Relaxed structures: amorphous Si50Ba35Ti15 oxide

A learned potential made each cell by melting and quenching, and DFT then relaxed it at 0 K.

A cell of the glass, with its volume free (Ba13O63Si19Ti6), relaxed in r2SCAN+rVV10:
101
Lattice="11.5772 0 0 0 11.5772 0 0 0 11.5772" pbc="T T T"
O 1.868 3.616 0.225
O 3.881 5.53 0.242
Ti 0.972 10.338 0.225
O 7.776 0.895 0.282
Ba 6.808 4.475 0.275
O 1.649 6.764 0.295
O 10.386 1.034 0.507
O 4.549 10.976 0.764
O 3.884 8.162 0.875
O 4.344 3.078 1.006
Si 3.175 4.203 0.972
O 1.53 0.169 1.057
Si 0.401 7.462 1.055
Si 9.063 0.385 1.192
O 8.548 7.726 1.203
O 9.168 10.345 1.169
O 0.72 8.973 1.546
Si 8.325 9.16 1.953
O 0.037 6.492 2.31
O 6.837 9.622 2.354
Ba 5.759 1.308 2.494
Ba 0.981 2.193 2.498
O 7.761 3.376 2.521
O 2.592 4.692 2.463
O 8.855 0.948 2.674
Ba 3.157 9.632 2.928
Si 8.87 2.526 3.306
O 10.368 3.09 3.341
Ti 1.476 5.866 3.414
O 8.882 8.869 3.462
Ba 9.297 5.948 3.661
O 6.767 7.082 3.771
O 2.508 7.174 3.784
O 1.258 11.083 4.024
O 4.537 3.149 4.091
Ti 6.983 8.739 4.153
O 3.972 0.596 4.428
Ba 4.705 5.692 4.505
O 5.293 9.593 4.558
O 8.444 2.198 4.851
O 0.962 4.981 4.933
Ba 10.741 9.87 4.903
O 2.065 2.103 5.041
Si 3.714 2.168 4.993
O 6.515 0.512 5.12
O 10.715 7.303 5.36
Ti 1.952 0.166 5.513
Ti 4.998 10.968 5.643
Si 7.903 0.983 5.799
O 9.377 4.657 5.83
O 7.605 8.679 5.98
Ba 10.957 2.539 6.147
O 9.042 11.475 6.051
O 3.253 10.574 6.279
O 3.149 5.014 6.412
Si 1.563 5.118 6.504
O 5.274 7.294 6.531
O 0.632 0.069 6.637
O 4.197 2.014 6.554
Si 11.173 7.247 6.889
Si 6.761 7.655 6.937
O 7.599 6.246 7.049
O 1.144 6.658 7.066
Si 8.954 5.368 7.169
O 7.757 1.752 7.282
O 5.866 10.77 7.284
O 0.763 4.126 7.482
O 11.212 8.736 7.518
O 10.164 6.277 7.826
O 5.943 3.539 7.874
Si 4.568 2.585 8.014
Si 7.441 3.014 8.222
Ba 9.072 9.928 8.207
O 8.577 4.16 8.267
Ba 2.13 9.236 8.287
O 6.819 8.336 8.445
Ba 4.446 5.789 8.506
O 5.018 1.239 8.832
Si 5.534 11.27 8.758
O 3.532 3.329 8.933
O 4.396 10.426 9.485
O 6.965 11.357 9.582
O 9.354 0.707 9.723
O 7.385 2.467 9.796
O 0.162 1.996 9.96
Ba 0.117 4.579 9.971
O 3.354 7.483 9.983
Si 6.904 7.82 10.011
Si 7.832 0.965 10.23
O 6.405 6.327 10.214
O 8.56 7.921 10.224
O 11.429 10.89 10.368
Si 10.836 0.825 10.479
Ba 2.924 1.451 10.691
O 6.165 8.92 10.934
O 2.401 9.86 10.92
Ti 4.45 9.624 11.27
O 9.197 5.503 11.432
Si 9.27 7.085 11.441
Si 3.23 7.019 11.505
O 10.841 7.561 11.47

A cell of the glass, with its volume free (Ba13O61Si19Ti5), relaxed in r2SCAN+rVV10:
98
Lattice="11.3811 0 0 0 11.3811 0 0 0 11.3811" pbc="T T T"
O 10.036 2.398 0.08
O 8.013 0.053 0.197
O 3.416 3.238 0.299
Si 2.018 2.408 0.486
O 0.549 9.616 0.681
Si 10.754 3.655 0.753
O 7.021 8.843 0.909
O 10.526 7.313 0.954
O 0.963 3.525 1.055
Si 10.549 8.973 1.138
O 6.713 2.022 1.225
Ba 1.87 6.836 1.324
O 3.317 9.024 1.598
O 2.219 1.244 1.671
O 9.875 3.904 2.115
O 7.57 5.269 2.193
Ba 9.168 1.012 2.55
Ba 5.258 3.773 2.459
O 9.969 9.411 2.587
Si 3.969 9.56 2.931
O 4.772 10.982 2.866
Si 8.815 4.739 3.017
Si 1.799 1.609 3.227
O 0.203 1.898 3.331
Ba 7.544 8 3.285
O 2.736 2.917 3.505
O 0.813 5.243 3.457
O 4.917 8.343 3.621
O 7.382 11.029 3.612
O 9.614 5.966 3.748
O 3.577 5.29 3.842
O 0.259 7.731 3.83
Si 5.891 0.079 4.002
O 5.743 1.751 4.221
O 8.344 3.657 4.164
Si 11.165 6.254 4.195
O 3.04 9.532 4.35
Ti 2.162 4.369 4.44
O 1.938 0.724 4.578
Ti 10.714 9.236 4.553
O 10.629 11.087 4.613
Si 3.957 8.306 5.002
Ti 0.069 1.206 5.19
O 5.478 4.079 5.244
O 9.226 8.691 5.271
O 5.909 6.734 5.405
O 3.069 7.06 5.445
O 9.589 1.749 5.486
O 5.578 10.923 5.459
Si 8.691 3.062 5.641
Si 5.773 2.563 5.655
O 0.489 3.305 5.718
Ti 4.355 5.518 5.681
O 11.232 5.94 5.809
O 2.848 4.522 6.186
O 0.382 9.246 6.221
O 7.296 2.519 6.307
O 4.7 8.712 6.428
Ba 7.999 10.912 6.431
O 9.444 4.164 6.57
Si 11.079 4.466 6.578
Ba 3.409 11.019 6.72
O 4.796 2.065 6.843
O 0.591 0.53 6.909
Si 5.694 7.436 6.878
Si 0.261 10.335 7.445
O 4.697 6.283 7.524
O 6.953 7.84 7.739
Ba 9.518 7.632 7.833
O 0.273 4.698 8.033
O 10.116 10.322 8.016
Ba 2.003 2.816 8.176
Ba 1.997 6.892 8.182
O 6.055 0.036 8.285
O 1.376 10.043 8.58
Ti 5.194 1.822 8.715
O 3.747 0.984 9.066
O 4.469 3.547 9.263
O 4.647 9.333 9.455
Si 5.819 10.411 9.524
O 11.322 7.168 9.803
O 7.297 9.689 9.822
O 6.746 1.986 9.976
Ba 10.682 0.182 10.259
O 8.737 6.584 10.297
Ba 6.023 7.252 10.297
O 3.021 5.593 10.372
O 1.485 1.664 10.567
Si 4.071 4.388 10.617
Si 10.264 6.571 10.839
Ba 2.754 10.556 10.921
O 5.551 11.321 10.937
Ba 7.856 4.129 11.006
O 10.585 4.996 11.236
Si 6.698 1.069 11.338
O 9.47 9.436 11.334
O 5.399 4.914 11.375
Si 7.882 9.783 11.364

A cell of the glass, with its volume free (Ba13O61Si18Ti6), relaxed in r2SCAN+rVV10:
98
Lattice="11.4989 0 0 0 11.4989 0 0 0 11.4989" pbc="T T T"
O 9.885 4.014 0.106
O 4.227 0.888 0.16
Ba 2.717 6.027 0.236
O 8.601 9.394 0.196
O 0.01 6.161 0.271
Si 7.633 8.09 0.417
O 1.861 11.228 0.372
Si 0.34 0.211 0.715
O 5.895 3.049 0.835
O 10.897 10.361 0.829
O 8.462 6.88 0.998
O 8.612 0.289 1.169
O 6.358 8.642 1.324
Si 9.307 10.383 1.342
O 0.373 1.112 2.019
Ba 9.639 2.41 2.172
Si 6.044 3.252 2.434
Ba 2.931 1.044 2.56
Ba 10.44 6.975 2.676
O 4.642 7.083 2.709
O 1.379 7.864 2.711
O 6.442 4.849 2.752
Si 5.927 8.136 2.784
O 9.336 9.61 2.785
O 7.183 2.347 3.037
O 4.562 3.036 3.115
O 7.179 7.303 3.447
O 3.206 10.202 3.685
O 5.657 9.358 3.803
Si 6.832 5.802 4.014
Ti 1.784 8.968 3.956
O 0.363 10.169 4.025
O 3.336 5.031 4.159
Si 4.107 6.442 4.167
O 9.618 0.391 4.396
Ti 10.11 10.248 4.443
Si 3.846 3.474 4.571
Si 4.528 10.252 4.639
O 9.854 3.193 4.724
O 2.551 2.55 4.763
O 3.238 7.645 4.752
O 8.024 5.275 4.902
O 11.078 5.729 4.947
O 5.094 0.19 4.978
O 5.521 6.15 4.965
Ba 7.363 1.784 5.416
Ti 9.739 4.759 5.492
O 9.657 8.613 5.514
Ba 0.226 1.712 5.736
O 4.928 3.357 5.75
O 1.633 8.795 5.922
O 4.303 9.43 6.068
Ba 6.946 8.893 6.302
Si 3.133 8.281 6.495
O 10.707 10.791 6.689
O 1.841 11.405 6.665
O 8.032 11.273 6.84
Si 9.956 8.119 7.047
O 3.361 6.821 7.111
O 9.166 6.699 7.25
Ba 3.97 1.229 7.309
O 10.13 4.375 7.313
Ba 1.121 5.656 7.297
Ti 0.995 10.082 7.327
Si 9.323 10.809 7.623
O 11.43 8.081 7.67
Ba 5.181 5.033 7.874
O 6.291 7.329 8.01
O 2.735 9.12 8.028
O 9.153 9.205 8.04
O 2.571 3.517 8.167
Si 9.176 5.351 8.24
O 0.229 1.861 8.5
O 7.763 4.715 8.532
O 9.626 0.213 8.966
O 6.298 9.795 9.071
O 0.472 10.655 9.085
Si 11.204 0.595 9.336
Si 6.032 8.237 9.294
O 5.357 2.286 9.453
Ti 1.685 2.873 9.521
O 2.508 1.078 9.605
O 9.957 5.823 9.623
Si 3.149 8.812 9.61
O 4.486 7.899 9.803
O 0.567 4.378 9.9
O 3.592 10.261 10.209
O 1.964 8.035 10.336
Ba 10.956 8.391 10.347
O 6.997 7.626 10.506
O 4.817 4.784 10.56
Ba 6.722 0.205 10.685
Si 3.058 0.161 10.811
Si 10.868 5.006 10.828
O 11.273 1.025 10.91
Ti 4.573 3.032 10.875
O 2.701 3.233 11.101
Ba 7.447 4.909 11.096

A cell of the glass, with its volume free (Ba13O63Si19Ti6), relaxed in r2SCAN+rVV10:
101
Lattice="11.5924 0 0 0 11.5924 0 0 0 11.5924" pbc="T T T"
Si 3.323 1.867 0.23
O 1.321 8.743 0.227
Si 4.577 10.846 0.341
Si 0.099 9.78 0.431
O 6.105 11.129 0.617
O 10.93 1.871 0.718
Ba 5.252 4.919 0.738
O 3.582 0.443 0.937
Ba 7.824 1.451 0.943
Ba 11.339 6.368 0.887
O 10.428 8.945 0.944
O 3.965 9.438 0.87
O 0.971 3.889 1.134
O 3.63 6.886 1.263
O 3.394 3.031 1.36
O 0.557 10.807 1.668
O 7.306 3.945 1.963
O 6.141 8.732 2.141
Ti 0.007 0.893 2.164
Si 2.073 3.381 2.299
Ti 4.323 8.207 2.335
O 8.325 10.08 2.623
O 1.463 1.9 2.69
Si 7.967 4.616 3.221
Si 6.935 9.638 3.214
O 7.588 1.301 3.425
O 2.497 4.383 3.409
O 9.576 4.549 3.446
O 7.595 6.225 3.358
O 3.103 8.796 3.399
O 10.593 0.569 3.501
O 11.442 6.574 3.569
O 5.031 6.819 3.638
Ba 10.425 9.447 3.702
Ba 2.985 11.42 3.702
O 4.864 1.551 3.814
O 5.991 10.783 3.916
Si 6.261 0.85 4.191
Si 6.49 7.02 4.263
O 7.083 8.532 4.489
Ba 2.508 6.534 4.646
O 7.4 4.03 4.732
Ti 10.703 5.453 4.675
O 0.061 3.937 5.093
Ba 9.162 1.651 5.362
O 1.98 1.913 5.603
O 6.516 0.979 5.804
Ba 4.515 2.98 5.842
O 6.556 6.294 5.767
O 2.485 10.246 5.873
Si 1.258 3.283 6.02
Si 7.605 5.059 5.982
O 9.29 10.667 6.035
O 9.133 5.586 6.052
O 11.453 6.742 6.18
O 4.493 8.276 6.334
O 2.309 4.457 6.401
Si 3.208 9.126 6.737
Ba 6.635 10.135 6.685
O 11.5 9.409 6.84
O 9.18 8.247 7.137
Si 0.441 7.899 7.183
O 2.065 7.933 7.179
Si 9.888 9.707 7.17
O 7.066 4.36 7.347
O 0.383 2.824 7.422
Ti 9.843 6.484 7.799
Ba 1.759 0.419 7.878
O 8.839 2.577 8.129
O 3.614 10.016 8.079
O 3.601 2.161 8.264
O 10.42 4.794 8.295
Ba 5.588 6.693 8.401
Si 7.502 3.353 8.603
O 11.385 7.343 8.576
O 9.796 10.366 8.649
Ti 10.645 2.979 8.677
O 6.192 2.436 8.824
Ba 1.768 5.067 8.831
O 8.368 6.462 8.886
O 6.028 9.295 9.089
O 10.845 1.134 9.228
Si 4.635 2.851 9.261
O 4.465 4.457 9.356
Si 4.489 9.585 9.393
O 3.811 8.173 9.896
Si 10.221 11.359 9.894
O 7.779 4.17 9.984
O 11.516 3.573 10.293
O 4.183 10.858 10.341
Si 8.055 5.786 10.384
O 11.518 10.637 10.64
O 4.52 2.248 10.81
O 6.647 6.444 10.817
O 1.97 6.304 10.938
O 8.993 11.47 10.885
O 1.823 1.94 11.155
O 9.223 6.025 11.402
Ti 2.792 7.749 11.411
Si 0.468 2.795 11.585
Ba 7.863 9.119 11.558

A cell of the glass, with its volume free (Ba14O62Si19Ti5), relaxed in r2SCAN+rVV10:
100
Lattice="11.5594 0 0 0 11.5594 0 0 0 11.5594" pbc="T T T"
Ti 10.502 0.825 0.114
O 9.619 2.302 0.136
Ba 11.012 9.066 0.214
Si 5.619 7.431 0.347
O 6.453 5.994 0.397
O 10.91 6.278 0.407
Si 2.473 6.847 0.355
Si 8.09 6.058 0.472
O 4.108 6.922 0.471
Ba 0.353 3.728 0.601
Ba 6.601 0.332 0.947
O 8.478 7.539 1.043
Ba 2.767 10.617 1.178
O 0.292 1.034 1.28
O 9.456 11.261 1.413
Ba 4.76 3.804 1.534
O 8.619 4.905 1.498
O 7.023 2.774 1.579
O 6.022 8.347 1.631
O 2.035 6.366 1.873
O 4.303 1.18 2.067
Si 7.973 3.666 2.48
Ti 7.642 8.489 2.484
O 1.732 8.794 2.836
O 9.71 9.018 2.786
Ba 10.314 6.431 2.894
Si 9.238 10.604 2.869
O 7.596 10.282 2.985
Si 2.204 7.327 3.209
O 6.817 4.622 3.325
Si 3.402 1.342 3.38
O 9.092 3.072 3.427
O 2.195 0.304 3.518
O 2.841 2.951 3.473
O 0.359 4.415 3.516
Ba 11.555 1.816 3.675
O 7.742 7.128 3.668
O 3.706 7.117 3.793
O 9.847 11.362 4.12
O 1.125 6.772 4.349
Si 7.121 5.798 4.393
O 4.277 1.513 4.788
Si 0.751 5.222 4.827
Ba 0.435 9.831 4.866
Si 4.647 7.482 5.103
O 5.317 8.906 5.108
O 5.809 6.27 5.175
O 8.321 5.282 5.32
Ti 3.275 3.013 5.361
O 1.999 4.658 5.705
O 10.95 5.376 5.74
Ba 8.729 1.513 5.928
O 0.049 0.635 6.195
O 2.165 1.996 6.322
O 4.474 3.919 6.384
O 2.4 10.762 6.416
Ba 5.071 11.104 6.431
Si 9.472 5.236 6.471
O 3.822 7.127 6.465
O 6.422 2.05 6.665
Si 1.55 0.517 6.766
O 9.384 3.839 7.234
O 11.326 8.933 7.215
Ti 2.712 5.786 7.256
O 9.21 6.614 7.311
Si 5.512 3.116 7.427
O 1.365 6.702 7.574
Ba 0.154 3.092 8.041
Ti 10.061 8.135 8.036
Ba 6.227 6.827 8.069
O 8.478 0.57 8.347
O 6.25 4.246 8.301
O 1.6 0.629 8.385
O 4.467 2.19 8.375
O 8.789 9.389 8.448
O 2.299 4.295 8.537
O 5.078 9.552 8.568
Ba 2.27 8.995 8.681
O 3.817 6.191 8.994
Si 8.594 10.825 9.265
Ba 8.058 2.959 9.656
O 10.684 7.434 9.65
Si 3.107 4.952 9.76
O 10.916 4.643 9.865
Si 1.523 0.713 9.998
Si 4.316 2.219 9.995
Si 5.704 9.732 10.037
O 7.159 10.535 10.083
O 0.286 1.718 10.301
Si 10.399 6.021 10.449
O 9.788 11.003 10.366
O 2.973 1.378 10.469
O 3.975 3.792 10.496
O 8.7 5.859 10.541
O 6.059 8.123 10.507
O 1.301 10.807 10.597
O 5.674 1.915 10.744
O 2.189 5.496 11.017
O 4.796 10.317 11.204
O 1.877 8.18 11.33
